Relaxed structures from a DFT study of interstitial F at the 30° Shockley partial in Si (Fd-3m)

They can include metastable forms and reference structures, such as a clean host or a free molecule. Learned potentials proposed many of the starting structures, and made any amorphous part.

The defect in the perfect supercell (FSi576, charge -1), relaxed in r2SCAN:
577
Lattice="20.0042 -18.8602 0 20.0042 18.8602 0 0 0 15.3993" pbc="T T T"
Si 20.004 -16.5 0
Si 22.227 -15.717 0.001
Si 22.227 -13.359 0.002
Si 15.561 -13.344 0
Si 17.786 -12.565 0
Si 24.45 -12.576 0.002
Si 11.113 -10.207 -0.001
Si 17.785 -10.209 0
Si 24.449 -10.217 0.003
Si 13.337 -9.425 0
Si 20.009 -9.427 0.001
Si 26.672 -9.435 0.004
Si 13.337 -7.069 0
Si 20.009 -7.071 0.001
Si 26.678 -7.072 0.001
Si 8.889 -6.285 0
Si 15.561 -6.287 0
Si 22.232 -6.286 0.001
Si 28.905 -6.293 0.007
Si 8.889 -3.929 0
Si 15.561 -3.931 0.001
Si 22.23 -3.929 0.002
Si 35.551 -3.922 0.004
Si 4.441 -3.145 -0.001
Si 11.113 -3.147 0
Si 17.785 -3.147 0.001
Si 24.451 -3.141 0.002
Si 4.441 -0.789 -0.001
Si 11.113 -0.791 0.001
Si 17.785 -0.791 0.001
Si 24.45 -0.784 0.001
Si 37.785 -0.781 0
Si 31.101 -0.686 0.026
Si 0 0.001 0
Si 6.665 -0.007 0
Si 13.337 -0.009 0.001
Si 20.006 -0.003 0.001
Si 26.669 0.007 0.002
Si 33.345 0.036 0.007
Si 6.663 2.349 0.001
Si 13.338 2.347 0.002
Si 20.006 2.355 0.001
Si 26.671 2.365 0
Si 33.343 2.388 0.003
Si 8.888 3.128 0.002
Si 15.563 3.127 0.002
Si 22.227 3.143 0.001
Si 28.888 3.163 0.003
Si 35.569 3.162 0.001
Si 8.885 5.483 0.003
Si 15.566 5.481 0.004
Si 22.227 5.501 0
Si 28.891 5.517 0
Si 11.111 6.255 0.006
Si 17.783 6.279 0.001
Si 24.448 6.29 0
Si 31.116 6.297 0
Si 11.108 8.607 0.011
Si 17.785 8.636 0.002
Si 24.448 8.647 -0.001
Si 13.352 9.331 0.027
Si 20.004 9.428 0
Si 26.669 9.435 0
Si 20.003 11.785 -0.001
Si 26.669 11.792 -0.001
Si 22.224 12.573 -0.001
Si 31.076 -3.028 0.068
Si 13.376 11.671 0.068
Si 18.894 -15.713 1.925
Si 18.894 -13.355 1.925
Si 25.559 -13.363 1.927
Si 14.449 -12.564 1.926
Si 21.116 -12.572 1.926
Si 14.449 -10.208 1.925
Si 21.116 -10.215 1.927
Si 27.78 -10.223 1.928
Si 10.001 -9.425 1.924
Si 16.672 -9.426 1.925
Si 23.338 -9.43 1.928
Si 10.002 -7.069 1.924
Si 16.673 -7.07 1.926
Si 23.339 -7.072 1.927
Si 30.003 -7.085 1.932
Si 12.224 -6.286 1.925
Si 18.896 -6.287 1.926
Si 25.562 -6.287 1.927
Si 32.22 -6.293 1.917
Si 5.554 -3.929 1.924
Si 12.225 -3.93 1.925
Si 18.896 -3.931 1.926
Si 25.562 -3.929 1.926
Si 32.238 -3.923 1.918
Si 7.777 -3.146 1.925
Si 14.448 -3.147 1.926
Si 21.118 -3.144 1.927
Si 27.787 -3.144 1.923
Si 34.455 -3.131 1.93
Si 1.112 -0.786 1.925
Si 7.778 -0.79 1.925
Si 14.449 -0.791 1.926
Si 21.117 -0.787 1.926
Si 27.781 -0.782 1.925
Si 34.453 -0.773 1.926
Si 3.333 -0.001 1.925
Si 10.001 -0.008 1.926
Si 16.672 -0.008 1.927
Si 23.339 0.001 1.926
Si 36.677 0.007 1.925
Si 10.001 2.348 1.927
Si 16.673 2.348 1.928
Si 3.333 2.356 1.925
Si 23.338 2.358 1.925
Si 29.998 2.396 1.937
Si 36.676 2.365 1.924
Si 5.556 3.14 1.926
Si 12.225 3.127 1.929
Si 18.894 3.139 1.926
Si 25.559 3.148 1.926
Si 32.228 3.162 1.93
Si 12.226 5.482 1.932
Si 18.894 5.497 1.927
Si 25.56 5.505 1.925
Si 32.229 5.516 1.926
Si 14.456 6.248 1.938
Si 7.778 6.279 1.927
Si 21.116 6.286 1.925
Si 27.78 6.297 1.926
Si 21.115 8.643 1.925
Si 27.782 8.652 1.924
Si 10 9.416 1.93
Si 16.673 9.425 1.925
Si 23.337 9.431 1.924
Si 16.666 11.788 1.922
Si 23.335 11.788 1.924
Si 18.891 12.572 1.923
Si 25.557 12.575 1.924
Si 18.89 14.93 1.923
Si 21.113 15.716 1.923
Si 29.987 0.049 1.954
Si 14.466 8.596 1.954
Si 20.004 -16.501 3.849
Si 22.227 -15.717 3.85
Si 15.559 -13.353 3.849
Si 17.782 -12.57 3.85
Si 11.112 -10.207 3.85
Si 13.336 -9.425 3.85
Si 13.336 -7.069 3.85
Si 8.889 -6.285 3.849
Si 8.889 -3.929 3.849
Si 28.898 -3.931 3.848
Si 4.442 -3.143 3.849
Si 11.113 -3.147 3.85
Si 31.118 -3.143 3.846
Si 4.444 -0.786 3.85
Si 17.786 -0.794 3.85
Si 31.118 -0.78 3.848
Si 37.785 -0.783 3.849
Si 0 0.001 3.849
Si 26.671 2.361 3.85
Si 33.339 2.367 3.85
Si 22.227 3.143 3.85
Si 35.563 3.149 3.849
Si 22.227 5.501 3.85
Si 24.448 6.29 3.849
Si 24.448 8.647 3.849
Si 26.669 9.438 3.848
Si 13.336 11.787 3.846
Si 20.001 11.788 3.849
Si 26.669 11.793 3.849
Si 15.556 12.575 3.847
Si 22.223 12.574 3.849
Si 22.224 14.932 3.849
Si 17.781 15.719 3.849
Si 22.227 -13.359 3.85
Si 24.45 -12.575 3.851
Si 17.782 -10.213 3.85
Si 24.45 -10.218 3.852
Si 20.006 -9.43 3.851
Si 26.672 -9.434 3.852
Si 20.006 -7.073 3.851
Si 26.673 -7.076 3.851
Si 15.561 -6.287 3.85
Si 22.229 -6.288 3.851
Si 28.894 -6.289 3.853
Si 15.561 -3.931 3.85
Si 22.23 -3.93 3.852
Si 35.564 -3.927 3.851
Si 17.785 -3.15 3.85
Si 24.452 -3.144 3.852
Si 11.113 -0.791 3.851
Si 24.45 -0.786 3.852
Si 6.667 -0.003 3.85
Si 13.338 -0.01 3.852
Si 20.006 -0.004 3.851
Si 26.67 0.001 3.851
Si 33.338 0.009 3.851
Si 13.339 2.346 3.853
Si 6.667 2.354 3.851
Si 20.006 2.354 3.85
Si 8.891 3.137 3.851
Si 15.563 3.125 3.856
Si 28.887 3.165 3.86
Si 8.891 5.495 3.852
Si 15.567 5.48 3.861
Si 28.89 5.52 3.854
Si 11.114 6.277 3.852
Si 17.783 6.283 3.851
Si 31.115 6.298 3.851
Si 11.115 8.635 3.854
Si 17.784 8.643 3.851
Si 13.336 9.424 3.85
Si 20.004 9.43 3.851
Si 18.893 -15.715 5.774
Si 18.894 -13.357 5.774
Si 25.561 -13.361 5.776
Si 14.447 -12.568 5.774
Si 21.116 -12.573 5.775
Si 14.448 -10.211 5.774
Si 21.116 -10.215 5.775
Si 27.784 -10.219 5.776
Si 10 -9.423 5.774
Si 16.671 -9.428 5.775
Si 23.338 -9.43 5.776
Si 10.001 -7.068 5.774
Si 16.672 -7.071 5.775
Si 23.339 -7.073 5.776
Si 30.007 -7.077 5.777
Si 12.224 -6.286 5.775
Si 18.894 -6.288 5.776
Si 25.562 -6.288 5.776
Si 32.227 -6.288 5.776
Si 5.555 -3.928 5.774
Si 12.225 -3.93 5.775
Si 18.896 -3.932 5.776
Si 25.563 -3.93 5.776
Si 32.231 -3.929 5.775
Si 7.778 -3.145 5.774
Si 14.448 -3.148 5.775
Si 21.117 -3.145 5.776
Si 27.786 -3.143 5.775
Si 34.451 -3.139 5.774
Si 1.111 -0.786 5.774
Si 7.779 -0.788 5.775
Si 14.45 -0.793 5.775
Si 21.116 -0.788 5.776
Si 27.784 -0.785 5.774
Si 34.452 -0.781 5.773
Si 3.333 -0.001 5.774
Si 10.002 -0.005 5.775
Si 16.674 -0.014 5.775
Si 23.337 0 5.775
Si 30.006 0.003 5.773
Si 36.675 0.003 5.773
Si 16.677 2.34 5.775
Si 3.334 2.357 5.774
Si 10.002 2.352 5.775
Si 23.337 2.358 5.775
Si 30.006 2.364 5.773
Si 36.675 2.361 5.774
Si 5.556 3.141 5.775
Si 12.225 3.135 5.776
Si 18.895 3.14 5.775
Si 25.558 3.146 5.774
Si 32.227 3.152 5.773
Si 12.226 5.492 5.776
Si 18.895 5.498 5.775
Si 25.559 5.504 5.774
Si 32.228 5.509 5.773
Si 7.779 6.283 5.776
Si 14.448 6.28 5.776
Si 21.117 6.286 5.774
Si 27.777 6.304 5.774
Si 14.448 8.641 5.776
Si 21.117 8.644 5.774
Si 27.78 8.658 5.774
Si 10.002 9.425 5.777
Si 16.67 9.429 5.775
Si 23.338 9.432 5.774
Si 16.668 11.787 5.774
Si 23.337 11.789 5.774
Si 18.89 12.574 5.774
Si 25.558 12.576 5.773
Si 18.892 14.932 5.774
Si 21.114 15.717 5.773
Si 20.004 -16.501 7.698
Si 22.227 -15.717 7.699
Si 15.559 -13.353 7.698
Si 22.227 -13.359 7.7
Si 17.782 -12.57 7.699
Si 24.45 -12.575 7.7
Si 11.112 -10.206 7.698
Si 17.782 -10.213 7.699
Si 24.45 -10.217 7.7
Si 13.336 -9.425 7.699
Si 20.006 -9.43 7.7
Si 26.673 -9.433 7.701
Si 13.336 -7.069 7.699
Si 20.007 -7.073 7.7
Si 26.673 -7.075 7.702
Si 8.889 -6.285 7.699
Si 15.561 -6.287 7.7
Si 22.23 -6.288 7.701
Si 28.895 -6.289 7.699
Si 8.889 -3.929 7.699
Si 15.561 -3.931 7.7
Si 22.231 -3.93 7.701
Si 28.898 -3.931 7.703
Si 35.564 -3.927 7.697
Si 4.443 -3.143 7.698
Si 11.113 -3.147 7.7
Si 17.785 -3.149 7.701
Si 24.453 -3.144 7.7
Si 31.118 -3.143 7.705
Si 4.444 -0.787 7.698
Si 11.113 -0.791 7.699
Si 17.785 -0.793 7.701
Si 24.45 -0.786 7.699
Si 31.118 -0.78 7.699
Si 37.786 -0.783 7.698
Si 0 0.001 7.698
Si 6.668 -0.003 7.699
Si 13.338 -0.009 7.699
Si 20.006 -0.003 7.7
Si 26.67 0.002 7.698
Si 33.339 0.009 7.696
Si 13.339 2.346 7.698
Si 6.667 2.354 7.7
Si 20.006 2.354 7.7
Si 26.671 2.362 7.698
Si 33.34 2.368 7.697
Si 8.891 3.137 7.7
Si 15.564 3.123 7.694
Si 22.227 3.143 7.7
Si 35.563 3.15 7.698
Si 28.887 3.166 7.687
Si 8.891 5.495 7.7
Si 15.568 5.477 7.689
Si 22.227 5.501 7.699
Si 28.89 5.52 7.693
Si 11.115 6.277 7.7
Si 17.783 6.283 7.7
Si 24.448 6.29 7.699
Si 31.115 6.298 7.696
Si 11.116 8.635 7.699
Si 17.784 8.643 7.698
Si 24.448 8.648 7.699
Si 13.336 9.424 7.701
Si 20.005 9.43 7.698
Si 26.668 9.438 7.699
Si 13.336 11.788 7.705
Si 20.002 11.788 7.698
Si 26.669 11.794 7.699
Si 15.556 12.575 7.702
Si 22.224 12.574 7.698
Si 22.224 14.932 7.698
Si 17.781 15.719 7.699
Si 18.895 -15.713 9.623
Si 18.894 -13.355 9.623
Si 25.559 -13.363 9.624
Si 14.449 -12.563 9.622
Si 21.116 -12.572 9.624
Si 14.449 -10.208 9.623
Si 21.116 -10.214 9.624
Si 27.781 -10.223 9.625
Si 10.001 -9.425 9.623
Si 16.672 -9.426 9.624
Si 23.338 -9.43 9.625
Si 10.001 -7.069 9.624
Si 16.673 -7.07 9.625
Si 23.34 -7.072 9.627
Si 30.004 -7.086 9.621
Si 12.224 -6.286 9.624
Si 18.896 -6.287 9.625
Si 25.564 -6.286 9.627
Si 32.221 -6.294 9.635
Si 5.553 -3.929 9.624
Si 12.225 -3.93 9.625
Si 18.897 -3.931 9.626
Si 25.563 -3.928 9.627
Si 32.237 -3.923 9.635
Si 7.777 -3.146 9.624
Si 14.448 -3.147 9.625
Si 21.118 -3.144 9.625
Si 27.788 -3.143 9.628
Si 34.454 -3.131 9.619
Si 1.112 -0.786 9.622
Si 7.777 -0.79 9.624
Si 14.449 -0.791 9.625
Si 21.117 -0.787 9.625
Si 27.781 -0.78 9.624
Si 34.454 -0.772 9.62
Si 3.334 -0.002 9.623
Si 10.001 -0.008 9.624
Si 16.672 -0.008 9.625
Si 23.339 0.001 9.624
Si 36.678 0.007 9.621
Si 29.987 0.051 9.593
Si 10.001 2.348 9.623
Si 16.674 2.348 9.623
Si 3.333 2.356 9.623
Si 23.338 2.358 9.624
Si 29.998 2.398 9.61
Si 36.676 2.365 9.622
Si 5.556 3.14 9.624
Si 12.225 3.128 9.623
Si 18.894 3.139 9.625
Si 25.559 3.148 9.623
Si 32.228 3.163 9.617
Si 12.226 5.482 9.62
Si 18.895 5.496 9.623
Si 25.56 5.505 9.623
Si 32.229 5.517 9.62
Si 14.457 6.246 9.611
Si 7.778 6.279 9.625
Si 21.116 6.286 9.624
Si 27.78 6.296 9.621
Si 14.469 8.592 9.593
Si 21.115 8.643 9.623
Si 27.782 8.652 9.623
Si 10.001 9.417 9.623
Si 16.674 9.425 9.624
Si 23.337 9.431 9.623
Si 16.667 11.788 9.626
Si 23.336 11.788 9.623
Si 18.892 12.572 9.624
Si 25.558 12.575 9.624
Si 18.891 14.93 9.623
Si 21.114 15.716 9.623
Si 20.004 -16.5 11.547
Si 22.227 -15.717 11.548
Si 22.227 -13.359 11.549
Si 15.562 -13.344 11.547
Si 17.786 -12.564 11.548
Si 24.45 -12.576 11.549
Si 11.112 -10.207 11.548
Si 17.785 -10.209 11.549
Si 24.45 -10.216 11.549
Si 13.337 -9.425 11.549
Si 20.009 -9.427 11.55
Si 26.673 -9.435 11.549
Si 13.337 -7.069 11.549
Si 8.889 -6.285 11.549
Si 15.561 -6.287 11.55
Si 28.908 -6.293 11.547
Si 8.889 -3.929 11.549
Si 15.561 -3.931 11.55
Si 35.552 -3.924 11.544
Si 4.441 -3.145 11.549
Si 11.113 -3.147 11.549
Si 31.076 -3.018 11.481
Si 4.441 -0.789 11.549
Si 11.113 -0.791 11.55
Si 17.785 -0.791 11.55
Si 24.45 -0.784 11.549
Si 37.786 -0.782 11.546
Si 31.101 -0.68 11.52
Si 0.001 0 11.547
Si 6.665 -0.007 11.549
Si 26.669 0.008 11.547
Si 33.346 0.038 11.538
Si 6.663 2.349 11.549
Si 13.338 2.347 11.549
Si 20.006 2.355 11.55
Si 26.67 2.366 11.548
Si 33.343 2.39 11.543
Si 8.888 3.128 11.549
Si 15.563 3.127 11.549
Si 22.227 3.143 11.549
Si 28.888 3.163 11.545
Si 35.569 3.162 11.546
Si 8.885 5.482 11.548
Si 15.565 5.482 11.546
Si 22.227 5.501 11.549
Si 28.891 5.518 11.547
Si 11.111 6.255 11.546
Si 17.783 6.279 11.549
Si 24.448 6.29 11.548
Si 31.116 6.297 11.547
Si 11.109 8.608 11.542
Si 17.785 8.637 11.547
Si 24.448 8.647 11.548
Si 13.355 9.324 11.52
Si 20.004 9.428 11.548
Si 26.669 9.435 11.548
Si 13.38 11.663 11.481
Si 20.002 11.785 11.548
Si 26.669 11.791 11.548
Si 22.223 12.573 11.548
Si 22.222 14.93 11.548
Si 17.775 15.715 11.549
Si 20.009 -7.071 11.551
Si 26.68 -7.072 11.552
Si 22.231 -6.286 11.551
Si 22.23 -3.929 11.55
Si 28.901 -3.923 11.562
Si 17.785 -3.147 11.55
Si 24.451 -3.141 11.55
Si 13.337 -0.009 11.55
Si 20.006 -0.003 11.55
Si 15.555 12.567 11.56
F 32.23 -5.108 13.444
Si 18.908 -15.697 13.473
Si 25.546 -13.38 13.475
Si 18.902 -13.343 13.474
Si 14.449 -12.564 13.473
Si 21.123 -12.565 13.475
Si 27.745 -10.265 13.476
Si 14.449 -10.208 13.474
Si 21.121 -10.209 13.475
Si 10.001 -9.425 13.473
Si 16.672 -9.426 13.474
Si 23.343 -9.426 13.475
Si 29.926 -7.191 13.478
Si 10.001 -7.069 13.474
Si 16.673 -7.07 13.475
Si 23.343 -7.069 13.476
Si 32.229 -6.861 13.472
Si 12.224 -6.286 13.474
Si 18.896 -6.286 13.475
Si 25.568 -6.284 13.476
Si 5.554 -3.93 13.473
Si 12.225 -3.93 13.475
Si 18.896 -3.93 13.475
Si 25.56 -3.926 13.476
Si 32.23 -3.356 13.475
Si 7.777 -3.146 13.474
Si 14.448 -3.147 13.475
Si 21.118 -3.144 13.476
Si 27.78 -3.131 13.475
Si 34.532 -3.025 13.472
Si 1.106 -0.79 13.473
Si 7.777 -0.79 13.474
Si 14.449 -0.791 13.475
Si 21.117 -0.786 13.475
Si 27.779 -0.772 13.475
Si 34.486 -0.684 13.472
Si 3.329 -0.007 13.474
Si 10.001 -0.008 13.475
Si 16.673 -0.008 13.475
Si 23.339 0.001 13.475
Si 29.994 0.038 13.473
Si 36.713 0.049 13.472
Si 3.327 2.349 13.474
Si 10 2.348 13.475
Si 16.674 2.347 13.475
Si 23.338 2.359 13.475
Si 30 2.39 13.473
Si 36.691 2.396 13.473
Si 5.548 3.127 13.475
Si 12.225 3.129 13.475
Si 18.895 3.139 13.475
Si 25.56 3.148 13.474
Si 32.229 3.16 13.473
Si 12.225 5.485 13.476
Si 18.894 5.496 13.475
Si 25.559 5.505 13.473
Si 32.229 5.515 13.473
Si 7.762 6.249 13.475
Si 14.454 6.255 13.476
Si 21.116 6.285 13.474
Si 27.78 6.297 13.473
Si 14.46 8.607 13.475
Si 21.115 8.643 13.473
Si 27.781 8.652 13.473
Si 9.968 9.329 13.477
Si 16.675 9.416 13.474
Si 23.337 9.43 13.473
Si 16.674 11.775 13.474
Si 23.336 11.788 13.473
Si 18.894 12.57 13.473
Si 25.558 12.574 13.473
Si 18.886 14.928 13.473
Si 21.11 15.713 13.473
Si 28.897 -3.925 15.389
Si 15.554 12.568 15.387
Si 22.222 14.93 15.398
Si 17.775 15.716 15.397
